Relaxed point defects in Lu4Al2O9 (P21/c)

Each is one defect in a periodic cell, named by the atoms that it adds and removes. Nearby atoms may have rearranged, and its site needn't be the most stable one. Unless it was free, the lattice is the bulk crystal's, which may come from another functional.

One O vacancy (Al16Lu32O71, charge +2), relaxed in HSE06:
119
Lattice="-3.771 0 -10.4971 7.1852 -10.2669 0.005 -7.1852 -10.2669 -0.005" pbc="T T T"
O -4.227 -12.96 -10.454
O -4.361 -2.729 -10.304
O -1.297 -13.018 -10.06
O -8.472 -13.013 -10.036
Lu 0.765 -11.602 -9.894
Lu -6.464 -11.507 -9.87
Lu -2.869 -11.454 -9.613
Lu -2.911 -1.238 -9.632
O -8.21 -10.322 -9.358
O -0.984 -10.337 -9.359
O -4.704 -10.177 -9.378
O 2.484 -10.181 -9.338
O -8.243 -7.564 -9.276
Al -6.626 -6.898 -9.326
Al 0.57 -6.906 -9.295
O -1.039 -7.589 -9.249
Al -2.677 -17.205 -9.122
Al -2.653 -6.926 -9.146
Lu -4.613 -14.27 -8.853
O -6.499 -5.228 -8.874
O -2.762 -5.224 -8.925
O -6.462 -15.5 -8.84
O -2.864 -15.528 -8.766
Lu -4.595 -4.093 -8.452
Lu -1.079 -14.257 -8.234
Lu -1.082 -3.967 -8.201
O -6.182 -12.904 -8.124
O 0.964 -12.882 -8.088
O -6.112 -7.771 -7.9
O 1.109 -7.745 -7.863
O -3.269 -12.961 -7.838
O -3.128 -2.616 -7.842
O -3.034 -7.767 -7.651
O -3.013 -18.062 -7.633
Lu -8.14 -9.135 -7.531
Lu -1.021 -9.15 -7.53
Lu -4.655 -9.251 -7.299
Lu 2.543 -9.274 -7.289
O -2.768 -10.432 -6.944
O -6.46 -10.406 -6.836
O 0.692 -10.355 -6.8
O 4.464 -10.36 -6.838
Al -6.529 -12.112 -6.584
Al 0.559 -12.06 -6.595
O -1.065 -12.735 -6.514
O -0.977 -2.472 -6.455
O -1.034 -15.515 -6.413
Al -2.7 -12.096 -6.429
O -1.083 -5.247 -6.389
O -4.554 -5.042 -6.383
Al -2.59 -1.768 -6.414
Lu 0.667 -6.524 -6.056
Lu -6.319 -6.358 -6.135
Lu -2.886 -6.444 -5.858
Lu -2.6 -16.933 -5.809
O -0.759 -18.166 -5.634
O -0.779 -7.957 -5.646
O -4.887 -7.853 -5.458
O 2.39 -7.723 -5.448
O 1.074 -12.679 -5.059
O -5.996 -12.74 -5.046
O -3.034 -12.694 -4.814
O -2.991 -2.392 -4.835
Lu -0.973 -14.084 -4.686
Lu -0.957 -3.82 -4.629
Lu 2.56 -14.138 -4.394
O -2.805 -15.396 -4.226
O 0.862 -5.24 -4.225
O 0.76 -15.481 -4.127
Lu -4.611 -14.11 -4.058
O -2.736 -5.053 -4.096
Al -1.097 -18.826 -4.039
O -2.71 -18.165 -3.973
Al -1.181 -8.521 -4.044
O -2.765 -7.802 -4.017
Al -4.379 -8.46 -3.914
Al 2.82 -8.449 -3.91
O -8.208 -10.236 -3.701
O -4.487 -10.161 -3.712
O 2.671 -10.15 -3.718
O -1.048 -10.185 -3.633
Lu -6.323 -11.252 -3.191
Lu 0.868 -11.285 -3.205
Lu -2.789 -11.391 -2.986
Lu 4.384 -11.426 -2.993
O -0.785 -12.769 -2.925
O -0.706 -2.526 -2.848
O -0.589 -7.656 -2.664
O -0.589 -17.948 -2.632
O 2.302 -12.781 -2.598
O -4.852 -12.669 -2.495
O -4.756 -7.633 -2.416
O 2.471 -7.614 -2.407
Lu -2.692 -16.592 -2.289
Lu -2.718 -6.276 -2.258
Lu 0.827 -16.415 -2.062
Lu 0.821 -6.177 -2.042
O 2.734 -4.925 -1.793
O -1.032 -15.29 -1.579
O 2.717 -15.307 -1.567
O -0.986 -5.032 -1.619
Al -1.109 -13.578 -1.439
Al -1.111 -3.336 -1.351
Al 2.84 -13.623 -1.165
O -2.701 -12.93 -1.174
O 4.457 -12.948 -1.239
O -2.777 -10.163 -1.156
O 4.434 -10.177 -1.163
Al -4.313 -13.59 -1.114
O -6.278 -10.315 -1.129
O 0.938 -10.33 -1.118
Lu -0.867 -9.012 -0.85
Lu -0.876 -19.27 -0.809
Lu -4.545 -8.912 -0.622
Lu 2.671 -8.939 -0.618
O -2.472 -7.502 -0.419
O 4.693 -7.478 -0.409
O 0.56 -17.751 -0.177
O 0.606 -7.511 -0.206

One O vacancy (Al16Lu32O71, charge +1, atomic moments summing to 0.3 μB), relaxed in HSE06:
119
Lattice="-3.771 0 -10.4971 7.1852 -10.2669 0.005 -7.1852 -10.2669 -0.005" pbc="T T T"
O -4.307 -12.995 -10.365
O -4.358 -2.73 -10.301
O -8.479 -13.01 -10.064
O -1.293 -13.014 -10.073
Lu 0.757 -11.596 -9.888
Lu -6.451 -11.546 -9.882
Lu -2.884 -11.485 -9.633
Lu -2.907 -1.237 -9.637
O -8.201 -10.33 -9.354
O -4.7 -10.185 -9.372
O 2.483 -10.179 -9.352
O -1.002 -10.34 -9.346
O -8.238 -7.573 -9.279
O -1.044 -7.586 -9.261
Al -6.627 -6.891 -9.328
Al 0.56 -6.886 -9.321
Al -2.656 -6.922 -9.15
Al -2.666 -17.189 -9.146
O -6.508 -15.461 -8.96
O -2.803 -15.493 -8.889
O -6.502 -5.217 -8.89
O -2.767 -5.221 -8.926
Lu -4.615 -14.314 -8.663
Lu -4.597 -4.094 -8.448
Lu -1.081 -14.237 -8.23
Lu -1.076 -3.961 -8.219
O -6.203 -12.881 -8.11
O 0.966 -12.877 -8.084
O -3.206 -12.903 -7.85
O -6.103 -7.753 -7.901
O 1.106 -7.709 -7.882
O -3.142 -2.605 -7.844
O -3.034 -7.757 -7.653
O -3.02 -18.027 -7.648
Lu -8.154 -9.115 -7.529
Lu -1.009 -9.122 -7.519
Lu -4.654 -9.245 -7.298
Lu 2.537 -9.241 -7.3
O -2.757 -10.383 -6.868
O -6.47 -10.379 -6.819
O 0.701 -10.347 -6.812
O 4.45 -10.346 -6.839
Al -6.554 -12.085 -6.58
Al 0.576 -12.05 -6.588
O -1.041 -12.72 -6.486
O -0.995 -2.455 -6.462
O -1.041 -15.494 -6.409
Al -2.667 -12.062 -6.417
O -1.061 -5.231 -6.401
O -4.55 -5.047 -6.383
Al -2.606 -1.756 -6.416
Lu 0.756 -6.45 -6.06
Lu -6.329 -6.363 -6.124
Lu -2.849 -6.445 -5.861
Lu -2.681 -16.849 -5.823
O -0.783 -18.146 -5.65
O -0.766 -7.911 -5.654
O -4.899 -7.863 -5.452
O 2.343 -7.808 -5.44
O 1.101 -12.669 -5.055
O -6.033 -12.698 -5.036
O -3.019 -12.678 -4.816
O -2.993 -2.389 -4.836
Lu -0.965 -14.081 -4.66
Lu -0.953 -3.811 -4.637
Lu 2.571 -14.146 -4.394
O -2.754 -15.369 -4.164
Lu -4.612 -14.131 -4.188
O 0.815 -5.233 -4.16
Al -1.121 -18.806 -4.06
O 0.773 -15.48 -4.125
Al -1.164 -8.517 -4.065
O -2.722 -5.056 -4.098
O -2.731 -18.134 -3.99
O -2.759 -7.812 -4.03
Al -4.373 -8.47 -3.915
Al 2.819 -8.474 -3.901
O -8.214 -10.217 -3.688
O -4.483 -10.169 -3.691
O -1.035 -10.189 -3.654
O 2.691 -10.172 -3.687
Lu -6.319 -11.268 -3.198
Lu 0.875 -11.295 -3.199
Lu -2.78 -11.407 -2.987
Lu 4.393 -11.44 -2.984
O -0.755 -12.78 -2.877
O -0.723 -2.524 -2.842
O -0.605 -7.663 -2.657
O -0.591 -17.946 -2.646
O 2.312 -12.794 -2.596
O -4.864 -12.726 -2.547
O -4.744 -7.641 -2.416
O 2.453 -7.637 -2.404
Lu -2.694 -16.583 -2.279
Lu -2.705 -6.293 -2.264
Lu 0.829 -16.424 -2.058
Lu 0.821 -6.174 -2.046
O 2.732 -4.975 -1.741
O -1.017 -15.306 -1.588
O 2.729 -15.318 -1.581
O -0.992 -5.041 -1.591
Al -1.115 -13.602 -1.388
Al -1.11 -3.343 -1.343
Al 2.849 -13.638 -1.165
O 4.46 -12.954 -1.227
O -2.714 -12.936 -1.21
O -2.768 -10.174 -1.157
O 4.428 -10.191 -1.156
Al -4.322 -13.612 -1.144
O -6.27 -10.331 -1.131
O 0.929 -10.343 -1.124
Lu -0.875 -19.281 -0.832
Lu -0.87 -9.016 -0.848
Lu -4.536 -8.927 -0.621
Lu 2.668 -8.945 -0.613
O -2.474 -7.509 -0.417
O 4.694 -7.506 -0.417
O 0.572 -17.778 -0.189
O 0.594 -7.52 -0.198

One O vacancy (Al16Lu32O71), loosely relaxed in HSE06:
119
Lattice="-3.771 0 -10.4971 7.1852 -10.2669 0.005 -7.1852 -10.2669 -0.005" pbc="T T T"
O -4.348 -12.992 -10.322
O -4.358 -2.732 -10.301
O -8.48 -13.013 -10.082
O -1.287 -13.013 -10.081
Lu -6.438 -11.572 -9.892
Lu 0.749 -11.59 -9.884
Lu -2.895 -11.507 -9.649
Lu -2.898 -1.242 -9.639
O -4.694 -10.182 -9.376
O 2.486 -10.186 -9.361
O -8.198 -10.333 -9.349
O -1.011 -10.339 -9.344
O -8.238 -7.569 -9.28
O -1.048 -7.577 -9.275
Al -6.629 -6.884 -9.331
Al 0.559 -6.88 -9.33
Al -2.668 -17.179 -9.15
Al -2.659 -6.917 -9.158
O -6.515 -15.455 -8.978
O -2.782 -15.477 -8.934
O -6.506 -5.206 -8.909
O -2.772 -5.218 -8.927
Lu -4.613 -14.359 -8.49
Lu -4.597 -4.098 -8.444
Lu -1.09 -14.229 -8.229
Lu -1.067 -3.964 -8.229
O -6.217 -12.871 -8.113
O 0.969 -12.878 -8.085
O -3.162 -12.868 -7.868
O -6.095 -7.736 -7.904
O 1.085 -7.723 -7.893
O -3.154 -2.601 -7.845
O -3.019 -18.024 -7.653
O -3.036 -7.749 -7.66
Lu -8.163 -9.1 -7.524
Lu -0.993 -9.1 -7.518
Lu -4.653 -9.241 -7.307
Lu 2.532 -9.23 -7.305
O -6.472 -10.366 -6.829
O -2.75 -10.356 -6.842
O 0.706 -10.351 -6.818
O 4.445 -10.345 -6.838
Al -6.568 -12.071 -6.589
Al 0.587 -12.051 -6.587
O -1.026 -12.716 -6.474
O -1.005 -2.451 -6.473
O -1.036 -15.486 -6.405
Al -2.644 -12.04 -6.423
O -1.057 -5.224 -6.406
O -4.552 -5.055 -6.381
Al -2.613 -1.755 -6.42
Lu -6.34 -6.378 -6.107
Lu 0.819 -6.398 -6.078
Lu -2.821 -6.454 -5.86
Lu -2.755 -16.765 -5.85
O -0.771 -18.153 -5.655
O -0.777 -7.892 -5.662
O -4.892 -7.872 -5.45
O 2.299 -7.866 -5.442
O 1.116 -12.668 -5.054
O -6.067 -12.65 -5.029
O -3.001 -12.65 -4.823
O -2.994 -2.386 -4.838
Lu -0.963 -14.08 -4.646
Lu -0.947 -3.812 -4.646
Lu 2.581 -14.154 -4.396
Lu -4.607 -14.136 -4.355
Al -1.14 -18.79 -4.07
O 0.782 -15.48 -4.119
O -2.731 -15.34 -4.117
Al -1.155 -8.515 -4.077
O 0.793 -5.217 -4.126
O -2.715 -5.059 -4.096
O -2.749 -18.105 -4.017
O -2.758 -7.819 -4.023
Al -4.37 -8.478 -3.911
Al 2.818 -8.484 -3.905
O -8.217 -10.2 -3.664
O -4.482 -10.176 -3.674
O -1.028 -10.189 -3.651
O 2.703 -10.183 -3.676
Lu -6.311 -11.291 -3.194
Lu 0.879 -11.301 -3.194
Lu -2.784 -11.427 -2.984
Lu 4.398 -11.445 -2.979
O -0.741 -12.788 -2.851
O -0.737 -2.524 -2.84
O -0.609 -7.663 -2.657
O -0.605 -17.938 -2.649
O -4.871 -12.783 -2.584
O 2.318 -12.803 -2.597
O 2.445 -7.65 -2.408
O -4.746 -7.648 -2.413
Lu -2.697 -16.575 -2.269
Lu -2.696 -6.302 -2.267
Lu 0.825 -16.43 -2.05
Lu 0.826 -6.169 -2.05
O -1.007 -15.311 -1.585
O 2.734 -15.324 -1.588
O -0.996 -5.047 -1.575
O 2.733 -5.04 -1.627
Al -1.115 -13.612 -1.352
Al -1.11 -3.349 -1.339
Al -4.33 -13.639 -1.164
Al 2.854 -13.646 -1.167
O 4.462 -12.959 -1.222
O -2.724 -12.949 -1.227
O -2.763 -10.182 -1.16
O 4.427 -10.197 -1.154
O -6.265 -10.338 -1.126
O 0.928 -10.34 -1.134
Lu -0.873 -9.017 -0.855
Lu -0.876 -19.287 -0.845
Lu -4.528 -8.938 -0.614
Lu 2.669 -8.947 -0.611
O -2.479 -7.512 -0.418
O 4.7 -7.519 -0.416
O 0.576 -17.793 -0.189
O 0.585 -7.527 -0.198

F in place of one O atom (Al16FLu32O71, charge +1), loosely relaxed in r2SCAN:
120
Lattice="-3.771 0 -10.4971 7.1852 -10.2669 0.005 -7.1852 -10.2669 -0.005" pbc="T T T"
O -4.312 -12.995 -10.346
O -4.35 -2.731 -10.298
O -8.474 -13.006 -10.066
O -1.297 -13.003 -10.072
Lu -6.45 -11.555 -9.886
Lu 0.756 -11.589 -9.888
Lu -2.884 -11.478 -9.627
Lu -2.904 -1.234 -9.633
O -4.705 -10.182 -9.366
O 2.485 -10.18 -9.352
O -8.194 -10.334 -9.344
O -1 -10.334 -9.337
O -8.233 -7.576 -9.281
O -1.044 -7.58 -9.267
Al -6.623 -6.886 -9.336
Al 0.564 -6.887 -9.324
Al -2.661 -17.184 -9.158
Al -2.658 -6.915 -9.157
O -6.504 -15.465 -8.922
O -2.782 -15.483 -8.916
O -6.506 -5.205 -8.907
O -2.76 -5.21 -8.935
Lu -4.598 -14.321 -8.634
Lu -4.594 -4.097 -8.445
Lu -1.073 -14.222 -8.234
Lu -1.079 -3.947 -8.218
O -6.196 -12.877 -8.101
O 0.972 -12.87 -8.084
O -6.093 -7.742 -7.906
O 1.112 -7.715 -7.888
O -3.2 -12.89 -7.842
O -3.149 -2.596 -7.838
O -3.034 -18.01 -7.654
O -3.034 -7.749 -7.656
Lu -8.154 -9.103 -7.527
Lu -1.003 -9.106 -7.517
Lu -4.651 -9.239 -7.301
Lu 2.54 -9.245 -7.298
O -2.747 -10.362 -6.855
O -6.473 -10.36 -6.803
O 0.701 -10.336 -6.801
O 4.458 -10.334 -6.825
Al -6.558 -12.07 -6.578
Al 0.587 -12.043 -6.583
O -1.032 -12.711 -6.478
O -0.996 -2.448 -6.457
O -1.056 -15.484 -6.418
F -4.55 -15.314 -6.426
Al -2.655 -12.045 -6.411
O -1.06 -5.217 -6.404
O -4.547 -5.048 -6.382
Al -2.609 -1.75 -6.407
Lu -6.337 -6.358 -6.129
Lu 0.77 -6.429 -6.083
Lu -2.84 -6.446 -5.863
Lu -2.708 -16.829 -5.826
O -0.794 -18.129 -5.661
O -0.757 -7.893 -5.66
O -4.907 -7.86 -5.452
O 2.331 -7.816 -5.441
O -6.022 -12.714 -5.05
O 1.117 -12.671 -5.053
O -3.016 -12.689 -4.821
O -2.994 -2.399 -4.83
Lu -0.957 -14.082 -4.661
Lu -0.956 -3.813 -4.633
Lu 2.573 -14.158 -4.384
Lu -4.606 -14.152 -4.214
Al -1.124 -18.808 -4.074
O 0.77 -15.487 -4.122
O -2.731 -15.37 -4.137
Al -1.156 -8.526 -4.079
O 0.805 -5.238 -4.15
O -2.716 -5.065 -4.092
O -2.738 -18.136 -4.001
O -2.757 -7.825 -4.04
Al -4.372 -8.483 -3.921
Al 2.815 -8.487 -3.906
O -8.212 -10.222 -3.696
O -4.477 -10.188 -3.706
O -1.039 -10.207 -3.675
O 2.698 -10.19 -3.695
Lu -6.314 -11.281 -3.2
Lu 0.878 -11.3 -3.195
Lu 4.397 -11.451 -2.981
Lu -2.777 -11.427 -2.99
O -0.75 -12.793 -2.868
O -0.723 -2.53 -2.839
O -0.592 -17.952 -2.653
O -0.6 -7.68 -2.662
O -4.875 -12.765 -2.559
O 2.311 -12.806 -2.59
O -4.746 -7.657 -2.418
O 2.449 -7.65 -2.406
Lu -2.692 -16.598 -2.273
Lu -2.703 -6.313 -2.267
Lu 0.831 -16.427 -2.057
Lu 0.817 -6.177 -2.048
O 2.738 -5.012 -1.699
O -1.016 -15.32 -1.564
O 2.739 -15.333 -1.571
O -1 -5.056 -1.58
Al -1.111 -13.612 -1.373
Al -1.107 -3.354 -1.337
Al 2.85 -13.648 -1.157
O 4.462 -12.96 -1.218
O -2.717 -12.947 -1.212
O -2.767 -10.188 -1.166
O 4.425 -10.192 -1.162
Al -4.326 -13.632 -1.145
O -6.262 -10.346 -1.138
O 0.931 -10.35 -1.123
Lu -0.869 -9.027 -0.853
Lu -0.871 -19.294 -0.842
Lu -4.53 -8.937 -0.618
Lu 2.666 -8.946 -0.61
O -2.475 -7.524 -0.421
O 4.704 -7.518 -0.415
O 0.577 -17.794 -0.196
O 0.586 -7.528 -0.2

F in place of one O atom (Al16FLu32O71, charge -1), loosely relaxed in r2SCAN:
120
Lattice="-3.771 0 -10.4971 7.1852 -10.2669 0.005 -7.1852 -10.2669 -0.005" pbc="T T T"
O -4.363 -13.009 -10.27
O -4.349 -2.754 -10.317
O -8.461 -13.035 -10.093
O -1.299 -13.018 -10.086
Lu -6.432 -11.606 -9.891
Lu 0.751 -11.644 -9.915
Lu -2.872 -1.269 -9.702
Lu -2.912 -11.515 -9.602
O 2.5 -10.227 -9.447
O -0.99 -10.394 -9.299
O -8.197 -10.344 -9.338
O -4.723 -10.208 -9.329
O -8.244 -7.569 -9.265
O -1.028 -7.594 -9.255
Al -6.639 -6.877 -9.316
Al 0.584 -6.888 -9.295
Al -2.674 -17.185 -9.195
Al -2.648 -6.923 -9.164
O -6.521 -15.444 -8.997
O -2.777 -15.488 -8.915
O -6.511 -5.189 -8.938
O -2.742 -5.22 -8.912
Lu -4.618 -14.405 -8.405
Lu -4.585 -4.12 -8.445
Lu -1.073 -14.213 -8.232
Lu -1.054 -3.971 -8.219
O -6.209 -12.882 -8.073
O 0.991 -12.881 -8.083
O -6.108 -7.721 -7.88
O -3.152 -2.593 -7.868
O -3.164 -12.908 -7.818
O 1.121 -7.698 -7.843
O -3.046 -18.022 -7.702
O -3.058 -7.752 -7.675
Lu 2.559 -9.305 -7.497
Lu -8.183 -9.077 -7.523
Lu -0.992 -9.103 -7.51
Lu -4.659 -9.233 -7.292
O -2.761 -10.365 -6.871
O 4.441 -10.339 -6.861
O -6.499 -10.332 -6.791
O 0.745 -10.336 -6.837
Al -6.581 -12.041 -6.579
Al 0.615 -12.038 -6.587
O -1.005 -12.683 -6.478
O -1.013 -2.43 -6.46
O -1.021 -15.448 -6.415
Al -2.63 -12.033 -6.403
O -0.999 -5.212 -6.388
O -4.563 -5.045 -6.385
Al -2.627 -1.749 -6.432
O -4.574 -15.389 -6.327
Lu -6.338 -6.375 -6.079
Lu -2.761 -16.682 -5.89
Lu 0.8 -6.444 -5.909
Lu -2.791 -6.493 -5.849
O -0.84 -18.119 -5.657
F 2.509 -8.011 -5.691
O -0.862 -7.866 -5.741
O -4.861 -7.851 -5.443
O -6.015 -12.646 -5.059
O 1.133 -12.647 -5.047
O -2.975 -12.669 -4.813
O -3.015 -2.376 -4.848
Lu -0.935 -14.047 -4.624
Lu -0.977 -3.787 -4.629
Lu 2.582 -14.155 -4.382
Lu -4.595 -14.167 -4.319
Al -1.33 -18.757 -4.097
O -2.951 -18.051 -4.081
O 0.783 -15.479 -4.121
O -2.662 -15.321 -4.103
O -2.665 -7.832 -4.051
O -2.72 -5.056 -4.098
O 0.729 -5.099 -4.099
Al -0.89 -8.453 -4.046
Al -4.274 -8.489 -3.931
Al 2.475 -8.398 -3.827
O -4.445 -10.189 -3.734
O -1.039 -10.163 -3.614
O -8.267 -10.149 -3.634
O 2.744 -10.131 -3.629
Lu -6.302 -11.253 -3.243
Lu 0.892 -11.217 -3.199
Lu -2.76 -11.415 -2.982
Lu 4.368 -11.431 -2.981
O -0.701 -12.775 -2.824
O -0.731 -2.487 -2.846
O -0.723 -17.895 -2.694
O 2.32 -12.778 -2.599
O -4.868 -12.725 -2.588
O -0.805 -7.626 -2.482
O -4.728 -7.676 -2.439
Lu -2.703 -16.604 -2.263
Lu -2.667 -6.34 -2.271
O 2.596 -7.635 -2.188
Lu 0.838 -6.269 -2.165
Lu 0.817 -16.451 -2.088
O 2.714 -4.998 -1.754
O -0.972 -15.318 -1.558
O 2.693 -15.333 -1.596
O -0.966 -5.061 -1.6
Al -1.093 -3.368 -1.365
Al -1.089 -13.618 -1.328
Al 2.836 -13.657 -1.179
Al -4.328 -13.632 -1.2
O -2.709 -12.965 -1.234
O 4.463 -13.002 -1.23
O -6.241 -10.349 -1.168
O 0.921 -10.362 -1.085
O -2.781 -10.21 -1.137
O 4.422 -10.231 -1.131
Lu -0.882 -19.314 -0.938
Lu -0.896 -9.035 -0.816
Lu 2.671 -8.995 -0.557
Lu -4.522 -8.932 -0.611
O -2.524 -7.543 -0.385
O 4.795 -7.532 -0.355
O 0.608 -17.833 -0.24
O 0.575 -7.559 -0.175

F in place of one O atom (Al16FLu32O71, atomic moments summing to 0.4 μB), loosely relaxed in r2SCAN:
120
Lattice="-3.771 0 -10.4971 7.1852 -10.2669 0.005 -7.1852 -10.2669 -0.005" pbc="T T T"
O -4.346 -13.006 -10.287
O -4.35 -2.74 -10.301
O -8.472 -13.02 -10.098
O -1.293 -13.006 -10.08
Lu -6.429 -11.587 -9.894
Lu 0.741 -11.616 -9.901
Lu -2.88 -1.25 -9.687
Lu -2.899 -11.498 -9.631
O -4.707 -10.193 -9.353
O 2.498 -10.203 -9.405
O -0.997 -10.351 -9.311
O -8.192 -10.342 -9.335
O -8.252 -7.579 -9.258
Al -6.642 -6.884 -9.32
Al 0.584 -6.906 -9.306
Al -2.684 -17.194 -9.167
O -1.033 -7.577 -9.244
Al -2.652 -6.911 -9.154
O -2.763 -15.493 -8.888
O -6.511 -5.197 -8.922
O -2.758 -5.205 -8.939
O -6.51 -15.514 -8.774
Lu -4.586 -14.363 -8.436
Lu -4.595 -4.108 -8.438
Lu -1.062 -14.204 -8.229
Lu -1.093 -3.925 -8.228
O -6.211 -12.875 -8.09
O 0.978 -12.875 -8.084
O 1.132 -7.758 -7.884
O -6.098 -7.732 -7.892
O -3.152 -2.584 -7.854
O -3.161 -12.862 -7.829
O -3.072 -18.015 -7.655
O -3.043 -7.739 -7.659
Lu -8.165 -9.091 -7.512
Lu -0.985 -9.096 -7.49
Lu 2.557 -9.318 -7.432
Lu -4.645 -9.235 -7.3
O -6.478 -10.342 -6.787
O -2.74 -10.334 -6.821
O 0.735 -10.344 -6.82
O 4.452 -10.333 -6.819
Al -6.575 -12.05 -6.582
Al 0.612 -12.045 -6.58
O -1.008 -12.686 -6.468
O -1.009 -2.428 -6.465
O -1.01 -15.437 -6.408
O -4.538 -15.343 -6.361
Al -2.623 -12.016 -6.396
O -1.08 -5.166 -6.407
O -4.543 -5.044 -6.376
Al -2.622 -1.75 -6.41
Lu 0.762 -6.29 -6.193
Lu -6.328 -6.366 -6.098
Lu -2.734 -16.646 -5.914
Lu -2.814 -6.475 -5.836
O -0.8 -18.114 -5.665
O -0.764 -7.822 -5.699
F 2.253 -7.918 -5.527
O -4.863 -7.85 -5.448
O -6.045 -12.693 -5.057
O 1.135 -12.667 -5.047
O -2.991 -12.68 -4.822
O -2.979 -2.416 -4.832
Lu -0.921 -14.04 -4.621
Lu -0.969 -3.801 -4.623
Lu -4.594 -14.188 -4.352
Lu 2.582 -14.158 -4.36
O -2.921 -18.104 -4.159
O 0.769 -5.235 -4.154
Al -1.282 -18.772 -4.115
O 0.783 -15.487 -4.113
O -2.668 -15.334 -4.105
Al -0.991 -8.499 -4.069
O -2.714 -5.071 -4.076
O -2.688 -7.856 -4.05
Al -4.307 -8.499 -3.93
Al 2.622 -8.524 -3.854
O -4.466 -10.2 -3.727
O 2.816 -10.231 -3.716
O -8.237 -10.163 -3.634
O -1.093 -10.199 -3.645
Lu -6.3 -11.279 -3.229
Lu 0.89 -11.197 -3.226
Lu 4.409 -11.469 -2.968
Lu -2.782 -11.438 -2.984
O -0.7 -12.77 -2.827
O -0.722 -2.518 -2.832
O -0.74 -17.895 -2.691
O -4.87 -12.773 -2.599
O 2.313 -12.776 -2.592
O -0.716 -7.623 -2.562
O -4.743 -7.678 -2.437
Lu -2.703 -16.599 -2.293
O 2.524 -7.642 -2.325
Lu -2.677 -6.342 -2.269
Lu 0.812 -16.446 -2.078
Lu 0.824 -6.199 -2.078
O 2.729 -5.034 -1.663
O -0.998 -15.322 -1.551
O 2.705 -15.333 -1.594
O -0.983 -5.06 -1.571
Al -1.089 -13.614 -1.339
Al -1.102 -3.364 -1.337
Al 2.835 -13.651 -1.174
Al -4.324 -13.639 -1.19
O -2.709 -12.963 -1.222
O 4.461 -12.992 -1.214
O -6.25 -10.348 -1.159
O 0.937 -10.344 -1.112
O -2.778 -10.201 -1.148
O 4.417 -10.212 -1.141
Lu -0.882 -19.309 -0.923
Lu -0.88 -9.033 -0.85
Lu 2.668 -8.952 -0.571
Lu -4.52 -8.939 -0.61
O -2.509 -7.54 -0.396
O 4.734 -7.521 -0.393
O 0.577 -17.818 -0.216
O 0.596 -7.546 -0.186

F in place of one O atom (Al16FLu32O71, charge +1), relaxed in HSE06:
120
Lattice="-3.771 0 -10.4971 7.1852 -10.2669 0.005 -7.1852 -10.2669 -0.005" pbc="T T T"
O -4.316 -12.997 -10.354
O -4.354 -2.735 -10.302
O -8.474 -13.015 -10.068
O -1.293 -13.013 -10.076
Lu -6.447 -11.555 -9.884
Lu 0.76 -11.594 -9.888
Lu -2.883 -11.487 -9.634
Lu -2.904 -1.24 -9.641
O -8.198 -10.336 -9.351
O -4.701 -10.188 -9.369
O 2.489 -10.183 -9.354
O -1 -10.341 -9.344
O -8.234 -7.58 -9.276
O -1.043 -7.585 -9.262
Al -6.625 -6.893 -9.328
Al 0.563 -6.892 -9.316
Al -2.66 -17.189 -9.153
Al -2.656 -6.923 -9.151
O -6.497 -15.476 -8.913
O -2.79 -15.492 -8.907
O -6.501 -5.218 -8.894
O -2.765 -5.222 -8.924
Lu -4.601 -14.317 -8.644
Lu -4.595 -4.098 -8.447
Lu -1.073 -14.237 -8.235
Lu -1.079 -3.96 -8.219
O -6.2 -12.885 -8.102
O 0.969 -12.879 -8.086
O -6.099 -7.751 -7.9
O 1.105 -7.723 -7.881
O -3.196 -12.9 -7.846
O -3.143 -2.604 -7.844
O -3.032 -18.014 -7.652
O -3.034 -7.757 -7.653
Lu -8.156 -9.113 -7.526
Lu -1.004 -9.119 -7.517
Lu -4.651 -9.245 -7.298
Lu 2.54 -9.245 -7.299
O -2.752 -10.377 -6.862
O -6.472 -10.373 -6.814
O 0.705 -10.35 -6.813
O 4.452 -10.344 -6.834
Al -6.561 -12.078 -6.582
Al 0.583 -12.052 -6.588
O -1.033 -12.72 -6.484
O -0.998 -2.454 -6.462
O -1.051 -15.49 -6.41
F -4.557 -15.315 -6.428
Al -2.653 -12.054 -6.417
O -1.06 -5.224 -6.398
O -4.55 -5.049 -6.382
Al -2.608 -1.756 -6.415
Lu -6.334 -6.364 -6.122
Lu 0.762 -6.442 -6.073
Lu -2.846 -6.448 -5.862
Lu -2.703 -16.833 -5.824
O -0.792 -18.138 -5.655
O -0.763 -7.904 -5.655
O -4.901 -7.864 -5.45
O 2.339 -7.815 -5.439
O -6.029 -12.711 -5.051
O 1.107 -12.671 -5.055
O -3.016 -12.683 -4.823
O -2.993 -2.391 -4.836
Lu -0.959 -14.083 -4.657
Lu -0.955 -3.814 -4.633
Lu 2.572 -14.151 -4.392
Lu -4.61 -14.142 -4.209
O 0.808 -5.234 -4.152
Al -1.124 -18.803 -4.064
O 0.773 -15.484 -4.124
O -2.741 -15.367 -4.145
Al -1.16 -8.519 -4.069
O -2.722 -5.06 -4.098
O -2.734 -18.13 -3.995
O -2.758 -7.817 -4.032
Al -4.371 -8.476 -3.915
Al 2.82 -8.477 -3.901
O -8.209 -10.214 -3.688
O -4.48 -10.176 -3.693
O -1.034 -10.194 -3.663
O 2.695 -10.176 -3.686
Lu -6.315 -11.276 -3.2
Lu 0.877 -11.297 -3.199
Lu -2.776 -11.415 -2.99
Lu 4.397 -11.44 -2.984
O -0.75 -12.785 -2.872
O -0.722 -2.524 -2.842
O -0.607 -7.67 -2.654
O -0.594 -17.945 -2.647
O 2.315 -12.796 -2.596
O -4.864 -12.748 -2.56
O -4.741 -7.648 -2.416
O 2.454 -7.644 -2.403
Lu -2.689 -16.587 -2.274
Lu -2.703 -6.298 -2.265
Lu 0.832 -16.427 -2.058
Lu 0.822 -6.177 -2.049
O 2.736 -4.995 -1.712
O -1.01 -15.311 -1.576
O 2.732 -15.32 -1.582
O -0.993 -5.045 -1.591
Al -1.112 -13.606 -1.381
Al -1.109 -3.347 -1.343
Al 2.853 -13.64 -1.166
O 4.463 -12.955 -1.226
O -2.715 -12.942 -1.215
O -2.765 -10.182 -1.159
O 4.43 -10.19 -1.156
Al -4.322 -13.622 -1.15
O -6.264 -10.34 -1.136
O 0.929 -10.346 -1.123
Lu -0.87 -19.286 -0.836
Lu -0.87 -9.02 -0.845
Lu -4.532 -8.933 -0.62
Lu 2.667 -8.947 -0.611
O -2.477 -7.514 -0.417
O 4.702 -7.508 -0.411
O 0.583 -17.788 -0.194
O 0.594 -7.524 -0.197
